Relaxed surfaces of Zn3TeO6 (R-3)

Miller indices refer to the conventional cell with roughly a = 8.7 Å, c = 10.4 Å. A slab's termination, or an adsorbate's site, needn't be the most stable one. Unless it was free, the lattice is the bulk crystal's, which may come from another functional.

A (11-20) slab (36 O, 6 Te and 18 Zn atoms), relaxed in r2SCAN:
60
Lattice="6.0747 0 0 0.0202 8.5981 0 0 0 26.9784" pbc="T T F"
O 2.734 3.173 7.456
Zn 1.436 1.959 7.732
O 5.426 7.357 7.797
O 2.382 5.832 8.101
O 5.738 1.553 8.26
Zn 3.436 7.4 8.289
O 1.851 0.102 8.509
Zn 0.328 5.625 8.501
O 4.868 4.427 8.602
Te 3.032 4.237 8.999
Te 6.089 8.507 9.192
O 1.204 4.061 9.591
Zn 5.651 2.943 9.897
O 4.276 8.368 9.901
O 3.548 2.703 10.121
O 0.35 6.868 10.166
Zn 2.691 0.925 10.499
O 0.603 1.021 10.657
O 3.326 5.265 10.674
Zn 4.517 6.782 11.283
Zn 1.595 6.001 11.475
O 2.708 7.566 11.915
O 5.515 3.218 11.982
Zn 3.405 3.417 12.119
O 2.634 1.579 12.442
O 5.77 5.981 12.61
Zn 0.263 1.309 12.658
O 1.836 4.487 12.877
O 4.895 8.591 12.971
Te 3.037 0 13.489
Te 0.01 4.299 13.489
O 1.199 0.007 14.007
O 4.259 4.112 14.102
Zn 5.832 7.289 14.321
O 0.325 2.617 14.368
O 3.461 7.02 14.536
Zn 2.69 5.181 14.86
O 0.58 5.38 14.997
O 3.387 1.032 15.064
Zn 4.5 2.597 15.504
Zn 1.578 1.816 15.695
O 2.769 3.333 16.305
O 5.491 7.577 16.322
Zn 3.404 7.673 16.479
O 5.745 1.73 16.812
O 2.547 5.896 16.858
O 1.819 0.23 17.077
Zn 0.444 5.655 17.081
O 4.891 4.537 17.387
Te 0.006 0.091 17.786
Te 3.063 4.361 17.979
O 1.227 4.171 18.377
Zn 5.766 2.973 18.478
O 4.244 8.496 18.469
Zn 2.659 1.199 18.69
O 0.357 7.045 18.719
O 3.712 2.766 18.877
O 0.669 1.241 19.182
Zn 4.659 6.639 19.247
O 3.36 5.425 19.522

A (01-12) slab (36 O, 6 Te and 18 Zn atoms), relaxed in r2SCAN:
60
Lattice="6.0747 0 0 0 8.5838 0 0 0 26.2566" pbc="T T F"
O 3.579 3.141 7.262
O 0.117 7.309 7.305
Zn 4.531 6.482 7.504
O 5.5 1.375 7.632
O 2.781 5.817 7.633
Zn 5.646 3.246 7.81
Zn 3.475 1.335 8.128
O 1.199 3.714 8.72
Te 3.018 4.274 8.698
Te 0.016 8.529 8.735
O 1.845 0.475 8.802
O 4.908 4.82 8.832
O 4.206 8.081 8.848
O 3.37 2.704 9.825
Zn 2.619 7.33 9.794
O 0.543 7.137 10.04
Zn 0.342 5.12 10.143
O 2.576 5.299 10.288
O 5.9 1.012 10.388
Zn 1.534 2.067 10.529
Zn 4.547 2.175 11.398
O 0.338 3.467 11.409
O 3.361 7.451 11.62
Zn 5.915 7.792 11.823
O 2.675 1.499 12.023
Zn 3.407 5.49 12.131
O 5.503 5.804 12.109
O 4.275 3.646 12.921
O 4.92 0.551 12.98
Te 3.068 0 13.128
Te 0.03 4.292 13.128
O 1.86 4.938 13.336
O 1.216 8.033 13.277
O 0.632 2.779 14.148
Zn 2.729 3.094 14.126
O 3.46 7.085 14.233
Zn 0.22 0.792 14.433
O 2.774 1.132 14.637
O 5.797 5.117 14.847
Zn 1.588 6.409 14.859
Zn 4.601 6.517 15.728
O 0.235 7.571 15.869
O 3.559 3.285 15.969
Zn 5.793 3.464 16.114
O 5.592 1.447 16.217
O 2.765 5.88 16.432
Zn 3.516 1.254 16.463
O 1.93 0.503 17.408
O 1.227 3.764 17.424
Te 0.045 0.055 17.522
O 4.937 4.87 17.537
O 4.29 8.108 17.455
Te 3.117 4.31 17.558
Zn 2.661 7.249 18.128
Zn 0.489 5.338 18.447
O 3.354 2.767 18.623
O 0.636 7.209 18.624
Zn 1.604 2.102 18.753
O 6.018 1.274 18.952
O 2.556 5.443 18.995

A (14-50) slab (84 O, 14 Te and 42 Zn atoms), relaxed in r2SCAN with the first 60 atoms held:
140
Lattice="10.5392 0 0 3.5131 13.112 0 0 0 27.7137" pbc="T T F"
O 11.748 10.394 11.86
Zn 1.228 0.928 11.997
O 6.31 10.381 11.984
O 9.331 11.896 11.968
O 4.229 11.997 12.041
Zn 5.798 3.011 12.108
Zn 9.311 4.472 12.123
O 5.818 5.053 12.126
O 11.255 4.939 12.177
Te 1.757 6.556 12.235
Te 7.026 6.556 12.235
O 8.235 8.059 12.343
O 2.797 8.173 12.292
Zn 4.742 8.64 12.346
O 9.823 1.115 12.428
Zn 8.255 10.101 12.361
O 4.722 1.216 12.501
O 7.742 2.731 12.486
Zn 12.824 12.184 12.473
O 2.305 2.719 12.61
O 8.235 5.711 13.482
O 2.797 5.698 13.606
O 5.818 7.213 13.59
Zn 11.768 9.357 13.619
O 2.305 0.37 13.748
O 11.255 7.314 13.663
Zn 5.798 11.441 13.73
Zn 9.311 12.901 13.746
O 7.742 0.257 13.799
Te 3.513 1.873 13.857
Te 8.783 1.873 13.857
O 9.823 3.49 13.914
O 4.722 3.376 13.965
Zn 1.228 3.957 13.968
Zn 4.742 5.418 13.984
Zn 9.311 7.502 14.095
O 9.823 9.544 14.05
O 4.722 9.645 14.123
O 7.742 11.161 14.108
O 12.844 11.148 14.232
O 4.722 1.028 15.104
O 9.823 1.015 15.228
O 2.305 2.53 15.212
Zn 8.255 4.674 15.241
O 7.742 2.632 15.286
Zn 2.285 6.758 15.352
Zn 5.798 8.219 15.368
O 7.742 8.686 15.421
O 12.844 8.8 15.37
Te 3.513 10.302 15.479
Te 8.783 10.302 15.479
O 9.823 11.919 15.537
Zn 1.228 0.735 15.606
O 4.722 11.805 15.588
Zn 11.768 12.386 15.59
Zn 5.798 2.819 15.717
O 6.31 4.861 15.672
O 11.748 4.962 15.746
O 4.229 6.478 15.73
O 9.331 6.465 15.854
O 6.125 2.276 7.43
O 1.046 2.038 7.647
Zn 7.883 2.153 7.732
Zn 2.304 3.486 7.726
O 4.03 3.958 7.659
O 9.107 3.693 7.906
O 9.201 1.208 8.783
O 3.968 1.381 8.907
Te 5.093 2.955 8.863
Zn 2.114 0.711 9.027
Te 10.427 2.778 9.011
O 11.61 4.259 9.108
O 6.141 4.594 9.156
O 6.291 10.396 9.166
O 4.305 12.228 9.209
Zn 12.973 12.338 9.237
O 11.835 10.665 9.297
Zn 8.014 10.86 9.253
O 9.385 12.143 9.349
Zn 8.007 4.641 9.374
O 6.22 2.003 10.239
O 1.049 1.923 10.284
O 9.226 3.337 10.438
O 4.16 3.577 10.445
O 9.311 9.719 10.419
Zn 4.791 5.613 10.451
Zn 4.753 0.432 10.591
Zn 12.747 9.18 10.579
O 4.087 9.691 10.603
Te 5.256 11.176 10.56
Te 10.544 11.257 10.608
O 6.382 12.775 10.646
Zn 8.107 1.642 10.815
Zn 2.234 3.858 10.84
O 8.364 5.976 10.826
O 11.345 7.543 10.839
Zn 9.488 7.739 10.821
O 11.72 12.79 10.812
O 2.877 5.807 10.891
O 5.86 7.341 10.963
O 4.679 9.517 16.751
O 7.662 11.051 16.823
Zn 9.458 2.104 16.899
O 9.359 4.069 16.902
Zn 11.59 9.12 16.892
O 9.733 9.315 16.875
O 12.715 10.883 16.888
Zn 8.305 13 16.873
Zn 2.273 3.315 17.123
O 4.157 4.084 17.068
Te 10.535 5.602 17.106
O 6.452 7.167 17.11
Zn 8.331 7.679 17.135
Te 5.284 5.683 17.154
O 2.866 0.169 17.269
O 8.34 0.41 17.275
O 11.767 7.139 17.295
Zn 5.748 11.245 17.263
O 5.977 1.823 17.429
O 0.806 1.744 17.474
Zn 13.072 12.217 18.34
O 11.693 4.716 18.364
O 9.244 6.193 18.417
Zn 8.106 4.52 18.477
O 6.234 4.63 18.505
Zn 2.525 5.998 18.46
O 4.248 6.462 18.548
O 4.398 12.264 18.558
O 9.468 12.599 18.606
Te 7.138 0.969 18.703
Zn 4.912 3.035 18.686
O 3.058 2.365 18.807
Te 1.933 0.791 18.851
O 8.364 2.539 18.931
O 8.458 0.054 19.808
Zn 4.722 0.261 19.987
Zn 9.683 1.593 19.981
O 5.98 1.708 20.066
O 6.509 12.9 20.055
O 0.901 1.47 20.284

A (12-32) slab (60 O, 10 Te and 30 Zn atoms), relaxed in r2SCAN with the first 44 atoms held:
100
Lattice="8.5981 0 0 0.0142 10.5159 0 0 0 27.848" pbc="T T F"
Te 0.028 0.012 11.445
Zn 6.03 2.723 11.424
Te 0.036 5.27 11.445
Zn 2.639 7.817 11.465
O 1.612 4.193 11.68
O 1.726 9.624 11.729
O 7.551 8.988 11.859
O 7.64 3.736 12.044
O 4.354 1.184 12.091
O 4.152 6.454 12.089
Zn 5.66 10.037 12.114
Zn 3.425 4.441 12.489
Zn 0.945 2.595 12.879
O 0.218 0.582 13.28
O 5.328 3.3 13.324
O 0.016 5.852 13.278
Zn 7.323 7.515 13.255
O 5.432 8.564 13.51
O 2.659 7.928 13.64
O 2.758 2.843 13.689
Te 4.335 1.766 13.924
Zn 6.938 4.313 13.944
Te 4.342 7.024 13.924
Zn 1.746 9.735 13.904
O 5.911 0.69 14.159
O 6.025 6.121 14.208
O 3.252 5.484 14.338
O 3.341 0.233 14.524
O 8.451 2.95 14.568
Zn 1.361 6.533 14.593
O 0.069 8.196 14.57
Zn 7.724 0.937 14.969
Zn 5.259 9.608 15.359
Zn 3.024 4.012 15.734
O 4.315 2.348 15.757
O 4.531 7.595 15.759
O 1.044 10.312 15.804
O 1.132 5.061 15.989
O 6.958 4.424 16.119
O 7.072 9.855 16.168
Zn 2.639 0.81 16.424
Te 0.043 3.521 16.403
Zn 6.045 6.232 16.383
Te 0.05 8.779 16.403
O 4.412 2.495 7.174
Zn 4.005 0.72 7.652
O 3.28 9.426 7.841
O 8.304 2.219 8.267
O 5.649 10.212 8.391
O 5.538 4.772 8.456
Zn 7.232 3.751 8.593
O 2.612 4.193 8.561
Zn 7.172 0.807 8.913
Te 4.31 3.333 8.865
Te 4.58 8.734 8.984
O 6.072 7.614 9.135
Zn 1.287 2.655 9.194
O 3.145 1.761 9.325
Zn 2.054 5.807 9.324
O 5.856 2.373 9.493
O 3.527 7.167 9.467
O 0.055 4.757 9.581
O 8.498 9.86 9.641
Zn 7.763 8.021 10.104
Zn 5.303 5.923 10.223
O 4.392 4.12 10.704
O 1.064 6.829 10.732
O 4.245 9.394 10.716
Zn 2.948 0.615 10.906
O 1.083 1.562 11.02
O 7.064 6.357 11.196
O 6.951 0.882 11.256
O 1.719 2.65 16.592
O 1.619 7.691 16.652
O 7.586 1.97 16.828
Zn 5.721 2.918 16.942
O 4.439 4.654 17.132
O 7.62 7.219 17.116
O 4.292 9.928 17.144
Zn 3.381 8.126 17.625
Zn 0.921 6.027 17.744
O 0.185 4.188 18.207
O 0.03 9.292 18.267
O 2.813 1.159 18.355
O 5.157 6.882 18.381
O 5.524 1.771 18.523
Zn 6.629 8.241 18.524
Zn 7.383 0.877 18.654
O 2.611 6.434 18.713
Zn 1.498 2.726 18.935
Te 4.103 5.314 18.864
Te 4.359 0.199 18.983
O 6.072 9.856 19.287
Zn 1.451 10.297 19.255
O 3.145 9.276 19.392
O 3.035 3.837 19.457
O 0.365 1.314 19.582
O 5.403 4.622 20.007
Zn 4.664 2.812 20.196
O 4.257 1.037 20.674
